Relaxed structures: amorphous Al45Y24Si19Hf12 oxynitride with 19% N

A learned potential made each cell by melting and quenching, and DFT then relaxed it at 0 K.

A cell of the glass, with its volume free (Al18Hf5N12O50Si8Y10), relaxed in r2SCAN+rVV10:
103
Lattice="10.8432 0 0 0 10.8432 0 0 0 10.8432" pbc="T T T"
Y 9.276 5.977 0.107
O 9.792 2.033 0.545
Si 8.632 9.253 0.543
N 7.841 7.775 0.687
N 2.252 5.676 0.776
Si 0.213 3.027 0.888
O 10.248 9.455 0.88
Al 2.622 0.734 0.987
Si 6.312 3.718 1.27
N 4.52 0.749 1.383
N 4.561 3.99 1.379
O 5.21 6.868 1.543
Hf 1.054 8.448 1.499
O 7.966 10.442 1.475
O 10.482 4.37 1.557
N 7.485 4.892 1.651
O 10.604 6.891 1.738
N 1.337 2.103 1.777
Al 6.905 6.705 1.813
O 1.89 10.22 1.979
Hf 3.728 5.722 2.191
Y 10.061 0.459 2.271
Al 4.488 2.319 2.29
O 6.35 2.585 2.523
Al 0.442 5.54 2.652
Y 6.076 10.49 2.785
O 4.394 9.271 3.271
Al 8.303 5.007 3.405
O 7.771 6.696 3.438
Si 1.683 2.116 3.478
O 1.99 5.438 3.531
O 9.587 9.284 3.65
N 3.346 2.017 3.651
N 1.33 8.064 3.722
O 8.939 1.456 3.829
O 0.866 0.733 3.946
Al 7.344 2.177 3.963
O 10.01 5.11 3.958
O 4.29 6.512 4.034
Y 2.58 10.065 4.134
Al 8.306 8.139 4.311
Al 5.042 8.08 4.363
O 6.686 8.769 4.447
O 0.956 3.108 4.494
N 6.155 1.009 4.642
O 7.623 3.844 4.601
Si 10.803 8.579 4.582
Al 4.489 1.749 5.05
Hf 2.514 6.608 5.214
Al 10.744 4.173 5.288
O 9.672 7.643 5.407
O 0.539 9.739 5.581
Y 10.328 0.966 5.735
O 3.896 8.232 5.733
O 3.728 0.311 5.78
O 4.713 3.085 6.081
O 9.714 3.044 6.189
Al 8.098 3.703 6.326
O 0.807 5.205 6.383
O 3.474 5.47 6.612
O 1.445 7.658 6.656
Y 6.61 0.328 6.835
O 8.694 10.605 6.78
O 8.619 5.286 6.932
O 1.354 0.498 7.245
Al 1.257 9.393 7.227
Al 3.161 0.545 7.383
O 7.115 2.694 7.435
Al 2.122 4.614 7.449
Al 4.334 8.569 7.402
Y 10.357 6.913 7.513
O 5.917 9.298 7.496
Al 5.297 3.057 7.668
O 6.172 5.291 7.691
O 2.119 2.965 7.906
N 2.953 9.583 8.076
O 4.594 1.347 8.152
Al 4.421 5.663 8.183
O 10.639 9.063 8.157
Si 7.659 5.539 8.252
Al 9.373 10.242 8.395
O 4.742 7.329 8.603
O 9.846 1.063 8.728
O 8.089 7.02 8.754
O 4.602 3.997 9.01
N 2.585 5.565 8.986
Y 1.041 1.604 9.149
O 6.83 0.594 9.279
O 8.243 4.54 9.434
Y 6.435 8.511 9.502
Y 8.237 2.257 9.617
O 0.173 6.447 9.682
Si 2.925 9.448 9.792
O 8.497 9.573 9.776
Si 1.791 6.506 10.147
O 4.537 9.802 10.143
Hf 5.116 1.024 10.223
O 0.925 3.475 10.334
O 2.01 10.736 10.306
O 3.198 1.994 10.424
Hf 3.028 4.005 10.379
N 2.176 8.129 10.557
O 6.426 2.694 10.829

A cell of the glass, with its volume free (Al18Hf5N11O48Si7Y9), relaxed in r2SCAN+rVV10:
98
Lattice="10.6238 0 0 0 10.6238 0 0 0 10.6238" pbc="T T T"
Hf 6.253 2.034 0.141
O 2.031 2.562 0.085
O 4.673 3.201 0.416
Al 4.31 4.975 0.486
Al 10.02 6.784 0.481
N 1.11 6.101 0.743
O 3.92 6.84 0.737
Si 8.686 4.25 0.95
N 2.264 9.3 0.989
N 9.7 2.811 1.095
O 4.327 0.837 1.191
Al 5.624 7.089 1.182
Hf 0.181 9.584 1.203
Al 3.234 2.608 1.468
O 5.756 5.389 1.5
O 3.024 4.468 1.74
O 9.56 7.928 1.742
N 6.883 1.698 2.038
Si 1.757 5.422 2.17
Al 0.392 2.783 2.531
N 8.319 4.807 2.503
O 9.59 10.449 2.591
Al 5.301 1.034 2.66
O 1.979 1.96 2.666
O 5.545 7.886 2.747
Y 3.43 8.797 2.928
O 4.528 2.604 3.075
N 0.657 4.552 3.106
O 2.33 6.686 3.112
Y 6.267 4.045 3.18
Hf 8.381 1.332 3.408
Y 8.71 8.639 3.636
Al 9.643 5.159 3.675
O 4.5 10.589 3.784
O 10.139 2.215 3.954
O 1.445 8.925 4.131
O 7.363 10.365 4.115
O 10.059 6.874 4.344
Al 1.17 7.167 4.334
Al 5.597 7.088 4.353
O 4.894 5.465 4.513
Y 3.212 1.841 4.576
O 7.266 2.648 4.768
O 7.231 7.356 4.953
O 4.494 8.173 5.195
O 9.287 4.562 5.322
O 9.862 10.028 5.299
O 2.581 3.719 5.426
Al 3.414 5.233 5.53
Al 0.973 9.91 5.493
Y 5.869 9.924 5.639
Y 0.349 3.278 5.848
O 1.981 6.5 5.779
O 1.537 0.966 5.958
N 4.194 0.656 6.499
O 9.282 1.831 6.523
Al 7.761 2.873 6.483
Y 8.453 6.227 6.457
Si 9.286 0.202 6.619
O 2.16 9.37 6.718
O 7.782 10.311 6.887
Si 2.666 0.29 7.103
O 4.111 5.637 7.133
Al 0.918 6.455 7.273
O 10.102 7.508 7.328
Y 3.76 7.863 7.332
O 6.722 1.823 7.464
O 7.79 4.329 7.532
O 0.561 4.784 7.551
O 5.891 8.53 7.739
Al 5.011 1.623 7.837
O 10.26 10.285 7.792
O 4.334 3.189 7.958
Si 4.349 4.692 8.463
O 7.622 6.72 8.491
O 1.958 7.082 8.472
Al 7.263 0.312 8.552
Al 9.814 8.786 8.599
N 2.542 0.651 8.722
Si 6.869 8.078 8.975
O 10.502 2.472 9.124
O 8.086 9.222 9.078
Al 7.518 5.021 9.214
N 5.55 0.557 9.337
O 5.648 5.171 9.317
O 3.788 8.658 9.362
O 3.187 4.974 9.592
Al 1.235 1.383 9.683
Y 0.914 4.377 9.738
O 8.108 1.313 9.799
O 10.62 8.212 10.074
Hf 3.757 10.43 10.14
N 9.176 5.369 10.327
Si 9.585 1.752 10.36
Hf 2.326 7.568 10.393
O 6.351 7.936 10.494
N 10.579 0.413 10.556
O 7.402 3.71 10.577

A cell of the glass, with its volume free (Al18Hf5N12O50Si8Y10), relaxed in r2SCAN+rVV10:
103
Lattice="10.8044 0 0 0 10.8044 0 0 0 10.8044" pbc="T T T"
Al 8.86 2.34 0.062
Al 0.868 0.075 0.283
Al 3.254 6.911 0.271
O 7.68 3.586 0.413
Y 0.371 8.029 0.441
N 1.581 1.708 0.625
Y 7.365 10.019 0.637
Y 5.381 4.038 0.702
N 0.008 4.236 0.787
O 9.915 10.437 0.764
Y 3.868 9.943 0.939
O 6.479 5.873 1.094
O 1.536 9.665 1.425
Si 0.508 2.693 1.512
N 1.898 6.483 1.48
Y 8.429 5.243 1.645
N 4.245 7.788 1.555
O 5.626 0.24 1.73
N 9.716 2.052 1.687
Al 0.544 5.452 2.034
Al 5.909 7.248 1.989
O 10.107 6.831 2.104
O 7.391 8.21 2.108
Si 9.613 0.46 2.162
O 4.097 4.911 2.399
N 8.129 0.052 2.819
O 5.852 2.96 2.919
O 1.086 2.847 3.045
Hf 3.142 6.899 3.06
O 3.336 10.202 3.104
O 10.751 10.705 3.176
Al 1.594 9.908 3.301
Hf 6.283 1.068 3.379
Al 7.774 9.187 3.513
O 0.006 5.025 3.713
O 5.411 6.777 3.662
O 7.391 5.007 3.803
Hf 5.128 4.566 4.022
N 1.653 8.167 4.045
Y 10.532 7.093 4.304
N 6.224 9.482 4.398
Al 4.405 9.873 4.396
Al 0.345 3.473 4.505
O 9.08 8.754 4.672
O 3.278 5.619 4.801
O 1.427 10.786 4.997
N 4.9 0.666 5.082
Y 9.949 0.239 5.202
O 7.568 1.324 5.215
Al 5.711 7.709 5.188
O 4.022 8.344 5.319
Si 7.572 5.338 5.377
O 4.444 3.318 5.494
N 9.918 2.549 5.581
O 8.715 6.424 5.698
O 1.448 3.91 5.879
O 6.066 5.904 5.867
Al 2.273 8.164 5.853
Si 4.276 1.843 6.115
Si 2.317 5.281 6.071
Si 8.323 2.492 6.155
O 7.611 3.948 6.202
N 1.239 6.602 6.327
Al 8.549 8.202 6.395
Hf 6.576 10.552 6.365
O 6.798 8.311 6.476
Si 1.796 0.116 6.565
O 2.768 1.456 6.727
O 8.656 10.023 6.796
O 0.333 0.59 7.224
N 2.214 9.435 7.179
O 5.329 1.577 7.361
O 3.229 5.169 7.454
O 8.022 1.802 7.628
Y 0.397 2.768 7.691
Al 0.1 6.297 7.724
O 9.587 7.533 7.804
Y 5.357 5.805 8.087
O 10.2 4.696 8.18
O 4.53 7.844 8.314
O 6.2 10.059 8.266
Y 9.406 0.021 8.81
Si 5.782 8.62 8.949
Hf 6.278 2.109 9.022
O 6.123 4.024 9.022
O 6.859 7.288 8.958
Al 2.237 9.471 8.987
O 2.173 3.219 9.106
Al 2.565 4.921 9.089
O 1.114 5.984 9.297
Al 8.556 7.447 9.301
O 10.03 2.121 9.52
O 0.566 9.862 9.621
O 2.945 0.108 9.78
Al 10.502 4.969 9.95
O 8.628 9.047 9.893
Al 2.865 1.88 10.123
O 3.862 5.494 10.135
O 7.688 1.081 10.214
O 2.49 8.197 10.163
O 4.628 2.204 10.308
O 9.386 6.309 10.341
O 5.622 9.105 10.49

A cell of the glass, with its volume free (Al18Hf4N11O48Si8Y9), relaxed in r2SCAN+rVV10:
98
Lattice="10.6148 0 0 0 10.6148 0 0 0 10.6148" pbc="T T T"
O 3.091 0.265 0.126
Al 9.255 5.952 0.252
O 7.19 7.733 0.258
Al 4.703 1.125 0.523
Si 1.529 0.501 0.594
O 5 2.906 0.621
N 7.721 5.023 0.666
Si 7.919 0.602 0.886
O 5.227 5.848 0.919
O 8.15 2.236 1.065
Hf 1.215 3.86 1.124
O 6.3 0.292 1.237
Y 3.391 7.258 1.15
O 9.907 7.292 1.299
O 0.749 9.9 1.438
Al 6.838 6.481 1.463
N 1.298 1.811 1.632
O 2.724 4.995 1.57
O 8.689 0.062 2.203
O 4.198 0.878 2.376
Y 4.717 4.271 2.442
O 4.728 8.635 2.427
Al 5.407 10.215 2.685
O 1.469 7.12 2.832
Al 10.269 10.26 2.793
Si 10.442 7.301 2.879
N 10.579 3.59 2.965
O 6.736 7.032 3.128
Si 0.807 2.1 3.256
Y 8.381 2.736 3.283
O 4.265 6.177 3.463
O 6.788 4.145 3.699
N 9.601 6.13 3.691
O 10.218 8.739 3.667
Al 3.591 1.642 3.829
Al 5.207 7.737 3.948
N 0.042 0.861 4.121
O 2.107 2.598 4.113
O 4.661 2.937 4.094
Si 10.315 4.732 4.227
O 6.022 10.232 4.311
Hf 2.653 6.578 4.437
Y 7.642 6.005 4.852
N 3.541 8.241 4.929
O 1.065 5.142 5.033
O 3.193 0.622 5.113
O 7.422 1.94 5.112
Al 5.99 3.221 5.194
O 9.195 3.997 5.189
Al 7.049 0.258 5.58
O 6.009 7.429 5.652
Al 3.202 9.708 5.831
Y 10.37 9.824 5.822
O 8.189 9.546 5.891
O 3.243 5.497 6.142
Y 1.617 1.687 6.302
O 6.469 4.654 6.292
O 5.256 2.445 6.573
Al 1.614 5.161 6.715
O 8.781 6.984 6.819
O 1.764 9.901 6.841
Al 5.366 8.449 6.936
O 10.12 1.159 7.027
O 4.545 10.043 7.044
Y 8.248 2.912 7.167
Hf 4.883 5.587 7.312
O 6.931 0.713 7.376
O 0.745 6.513 7.416
Al 8.274 8.588 7.393
N 1.548 3.611 7.591
Al 4.954 1.174 7.659
O 4.151 7.481 7.719
Si 9.821 6.238 7.843
O 9.613 4.63 7.873
O 3.226 1.66 8.074
O 9.722 9.383 8.085
N 6.692 8.725 8.317
Si 2.891 3.198 8.619
N 4.187 4.281 8.72
Al 9.835 0.612 8.779
Al 0.242 3.668 8.95
O 6.125 6.185 8.932
Y 3.105 9.282 8.952
Al 6.888 10.496 8.959
O 9.627 2.384 9.169
O 7.277 3.369 9.155
O 9.494 6.862 9.325
O 5.347 0.681 9.412
Si 6.151 7.707 9.626
O 0.736 0.246 9.745
N 8.391 0.055 9.984
O 1.925 3.089 9.962
Hf 5.839 4.395 10.079
O 1.908 8.069 10.22
O 4.706 8.266 10.161
Y 10.451 8.719 10.226
Al 8.591 3.453 10.439
N 10.292 4.472 10.554

A cell of the glass, with its volume free (Al17Hf5N11O48Si7Y10), relaxed in r2SCAN+rVV10:
98
Lattice="10.566 0 0 0 10.566 0 0 0 10.566" pbc="T T T"
Hf 9.171 2.277 0.023
O 4.028 7.704 0.124
O 0.351 1.302 0.414
Si 5.648 7.372 0.505
Y 1.429 7.813 0.524
Y 4.634 4.013 0.632
O 1.199 5.641 0.632
O 10.162 8.902 0.65
N 8.309 0.626 0.709
Y 6.185 0.411 0.85
O 8.826 6.68 0.903
O 4.088 10.251 1.126
Al 1.82 2.015 1.154
Hf 9.889 5.117 1.202
Al 9.942 10.52 1.21
O 5.585 6.038 1.427
O 6.277 8.556 1.425
O 8.531 3.533 1.485
O 5.92 2.543 2.202
O 3.31 4.993 2.369
N 2.228 8.672 2.42
O 2.513 0.91 2.482
O 1.17 2.874 2.598
Si 3.293 10.006 2.554
Y 7.835 7.427 2.769
N 10.429 0.172 2.941
Al 7.467 3.665 2.968
Al 1.768 4.493 3.027
O 0.142 5.23 3.017
Y 3.886 6.983 3.11
O 8.073 5.294 3.516
Al 0.787 9.224 3.456
O 7.396 9.465 3.646
Al 1.158 1.312 3.718
Al 5.231 2.56 3.841
O 10.055 8.013 3.759
N 4.313 9.722 3.884
O 8.371 2.658 4.184
O 6.071 4.071 4.17
O 5.809 7.235 4.233
Y 8.724 0.428 4.275
Al 5.908 9.042 4.419
O 3.619 2.634 4.452
O 1.662 10.293 4.674
O 6.183 1.492 4.898
Y 9.923 4.329 4.927
N 1.9 4.709 4.88
O 2.755 7.534 4.998
O 0.434 2.13 5.162
Si 9.612 7.749 5.328
Hf 6.736 5.562 5.407
O 8.146 7.078 5.376
Si 3.126 3.756 5.507
Hf 3.15 9.468 5.744
Al 1.825 6.287 5.812
Al 7.46 2.512 5.894
O 0.082 6.641 5.923
O 9.509 9.284 5.878
O 4.418 4.664 6.046
O 5.878 9.579 6.142
Al 5.46 0.757 6.325
O 8.374 1.048 6.449
N 7.966 4.204 6.44
O 3.801 0.573 6.751
Al 0.951 2.391 6.802
O 2.597 3.061 6.896
O 1.463 9.171 7.081
O 5.996 2.15 7.313
O 0.062 3.825 7.331
Al 8.867 10.154 7.271
N 5.799 6.256 7.402
Si 4.208 5.475 7.508
N 2.629 6.148 7.492
O 3.855 8.448 7.537
O 1.331 1.182 8.021
Hf 5.821 8.502 8.002
O 7.759 9.077 8.041
Al 9.05 4.196 8.079
Al 2.192 7.866 8.144
Si 1.106 10.171 8.375
O 8.463 5.879 8.496
Y 3.609 1.987 8.635
O 10.058 10.031 8.577
O 8.296 2.64 8.795
Al 6.556 2.827 8.835
O 4.05 4.431 8.776
Si 6.835 5.886 8.769
O 0.713 7.184 9.026
Y 1.564 4.778 9.195
O 5.294 9.925 9.37
O 6.501 4.473 9.501
Y 9.073 7.933 9.524
N 2.157 9.48 9.516
N 6.563 7.284 9.665
O 10.047 4.142 9.884
O 5.502 2.097 10.014
Al 3.818 9.418 10.171
N 2.719 2.938 10.472

A cell of the glass, with its volume free (Al18Hf5N11O48Si7Y9), relaxed in r2SCAN+rVV10:
98
Lattice="10.8674 0 0 0 10.8674 0 0 0 10.8674" pbc="T T T"
N 9.998 9.767 0.054
O 8.406 7.778 0.27
N 9.254 4.603 0.602
Hf 7.652 5.765 0.582
O 3.492 0.668 0.695
Si 5.45 3.195 0.839
N 3.902 3.902 0.875
Al 9.678 2.867 0.994
O 3.493 8.473 1.11
Y 7.862 10.355 1.097
O 8.178 1.799 1.178
Al 5.217 8.258 1.376
O 0.51 0.565 1.537
O 6.347 4.49 1.45
Y 2.358 2.456 1.639
N 0.02 6.798 1.801
Al 9.453 7.897 1.812
Al 4.714 0.302 1.928
N 5.922 9.776 1.944
N 5.565 1.952 1.974
Y 1.878 7.816 2.346
N 10.856 2.918 2.427
O 5.639 6.96 2.517
O 8.298 6.639 2.574
Al 7.255 2.034 2.741
Y 4.58 5.017 2.795
O 9.028 9.272 2.89
Si 0.252 1.328 2.996
Y 9.88 4.956 3.101
O 8.051 3.502 3.346
O 2.775 6.171 3.349
O 2.924 3.575 3.6
O 3.992 10.797 3.581
N 7.542 0.499 3.708
O 1.724 1.243 3.661
Al 6.972 6.984 3.674
O 10.211 0.519 4.037
O 1.478 8.868 4.124
Si 8.892 10.454 4.083
O 5.519 3.645 4.444
Al 2.078 4.969 4.409
Y 5.879 10.038 4.379
Al 2.819 0.482 4.792
Al 7.185 3.994 4.787
O 0.423 5.19 4.889
O 7.122 5.719 4.869
O 6.605 8.078 4.986
Al 3.971 3.196 5.061
O 8.802 9.775 5.58
O 3.28 4.743 5.736
Si 1.713 8.636 5.662
N 3.641 1.659 5.882
O 8.352 3.497 5.956
O 2.345 10.123 6.145
O 2.968 7.749 6.285
Al 7.029 6.9 6.388
O 8.85 6.956 6.445
O 0.386 8.119 6.433
Al 9.564 8.559 6.619
O 5.398 10.038 6.622
Y 10.64 5.754 7.044
O 5.842 5.777 7.322
Si 8.744 2.968 7.383
Hf 3.484 5.873 7.39
Si 3.899 1.95 7.522
Hf 3.795 9.414 7.524
O 5.241 2.857 7.653
O 10.29 3.466 7.73
O 8.479 1.407 7.795
Y 7.356 10.265 7.758
O 6.84 8.064 7.87
O 1.677 5.59 8.017
O 2.573 2.685 8.157
O 9.239 9.275 8.178
O 3.935 0.53 8.443
O 7.764 3.63 8.51
O 4.2 7.531 8.454
Al 5.963 4.21 8.651
Al 5.924 7.002 8.924
O 4.22 4.868 9.026
Hf 0.828 2.583 9.065
O 10.217 6.937 9.14
O 3.027 9.343 9.479
O 6.734 5.609 9.69
Al 9.521 8.465 9.73
O 7.208 0.112 9.848
N 1.296 0.74 9.795
Hf 7.889 1.952 9.829
Al 2.975 0.161 9.967
O 6.083 2.959 10.214
N 9.974 1.874 10.312
Al 3.564 7.84 10.275
Al 3.105 4.744 10.363
O 1.496 3.847 10.507
O 2.541 6.408 10.648
O 5.4 7.664 10.571
Y 0.267 5.823 10.687
Si 10.835 0.359 10.798
